Relaxed structures: MgAg2GeTe4

In MgAg2GeTe4, every Te atom was replaced by S or Se. Each began in the structure of MgAg2GeTe4, and the atoms and the lattice relaxed within its symmetry.

MgAg2GeTe4 (I-42m), relaxed in LDA (Quantum ESPRESSO):
{"group": "I-42m", "cell": {"a": 6.273, "c": 12.318}, "sites": [["Ag", "4d", 0, 0.5, 0.25], ["Ge", "2b", 0, 0, 0.5], ["Mg", "2a", 0, 0, 0], ["Te", "8i", 0.2367, 0.2367, 0.6258]]}

MgAg2GeTe4 (I-42m), relaxed in SCAN (VASP):
{"group": "I-42m", "cell": {"a": 6.322, "c": 12.569}, "sites": [["Ag", "4d", 0, 0.5, 0.25], ["Ge", "2b", 0, 0, 0.5], ["Mg", "2a", 0, 0, 0], ["Te", "8i", 0.2353, 0.2353, 0.6247]]}

MgAg2GeTe4 (I-42m), relaxed in TM (VASP):
{"group": "I-42m", "cell": {"a": 6.296, "c": 12.544}, "sites": [["Ag", "4d", 0, 0.5, 0.25], ["Ge", "2b", 0, 0, 0.5], ["Mg", "2a", 0, 0, 0], ["Te", "8i", 0.2351, 0.2351, 0.6236]]}

MgAg2GeTe4 (I-42m), relaxed in r2SCANh (our DFT code):
{"group": "I-42m", "cell": {"a": 6.328, "c": 12.736}, "sites": [["Ag", "4d", 0, 0.5, 0.25], ["Ge", "2b", 0, 0, 0.5], ["Mg", "2a", 0, 0, 0], ["Te", "8i", 0.2344, 0.2344, 0.6219]]}

MgAg2GeS4 (I-42m), relaxed in HSE06 (our DFT code):
{"group": "I-42m", "cell": {"a": 5.538, "c": 11.789}, "sites": [["Ag", "4d", 0, 0.5, 0.25], ["Ge", "2b", 0, 0, 0.5], ["Mg", "2a", 0, 0, 0], ["S", "8i", 0.2307, 0.2307, 0.611]]}

MgAg2GeS4 (I-42m), relaxed in LDA (Quantum ESPRESSO):
{"group": "I-42m", "cell": {"a": 5.494, "c": 11.194}, "sites": [["Ag", "4d", 0, 0.5, 0.25], ["Ge", "2b", 0, 0, 0.5], ["Mg", "2a", 0, 0, 0], ["S", "8i", 0.2325, 0.2325, 0.6164]]}

MgAg2GeS4 (I-42m), relaxed in SCAN (VASP):
{"group": "I-42m", "cell": {"a": 5.527, "c": 11.61}, "sites": [["Ag", "4d", 0, 0.5, 0.25], ["Ge", "2b", 0, 0, 0.5], ["Mg", "2a", 0, 0, 0], ["S", "8i", 0.2318, 0.2318, 0.6128]]}

MgAg2GeS4 (I-42m), relaxed in TM (VASP):
{"group": "I-42m", "cell": {"a": 5.475, "c": 11.766}, "sites": [["Ag", "4d", 0, 0.5, 0.25], ["Ge", "2b", 0, 0, 0.5], ["Mg", "2a", 0, 0, 0], ["S", "8i", 0.2321, 0.2321, 0.6121]]}

MgAg2GeS4 (I-42m), relaxed in r2SCANh (our DFT code):
{"group": "I-42m", "cell": {"a": 5.516, "c": 11.761}, "sites": [["Ag", "4d", 0, 0.5, 0.25], ["Ge", "2b", 0, 0, 0.5], ["Mg", "2a", 0, 0, 0], ["S", "8i", 0.2308, 0.2308, 0.6114]]}

MgAg2GeSe4 (I-42m), relaxed in LDA (Quantum ESPRESSO):
{"group": "I-42m", "cell": {"a": 5.79, "c": 11.672}, "sites": [["Ag", "4d", 0, 0.5, 0.25], ["Ge", "2b", 0, 0, 0.5], ["Mg", "2a", 0, 0, 0], ["Se", "8i", 0.2345, 0.2345, 0.62]]}

MgAg2GeSe4 (I-42m), relaxed in SCAN (VASP):
{"group": "I-42m", "cell": {"a": 5.819, "c": 12.123}, "sites": [["Ag", "4d", 0, 0.5, 0.25], ["Ge", "2b", 0, 0, 0.5], ["Mg", "2a", 0, 0, 0], ["Se", "8i", 0.234, 0.234, 0.6167]]}

MgAg2GeSe4 (I-42m), relaxed in r2SCANh (our DFT code):
{"group": "I-42m", "cell": {"a": 5.813, "c": 12.224}, "sites": [["Ag", "4d", 0, 0.5, 0.25], ["Ge", "2b", 0, 0, 0.5], ["Mg", "2a", 0, 0, 0], ["Se", "8i", 0.2326, 0.2326, 0.6149]]}
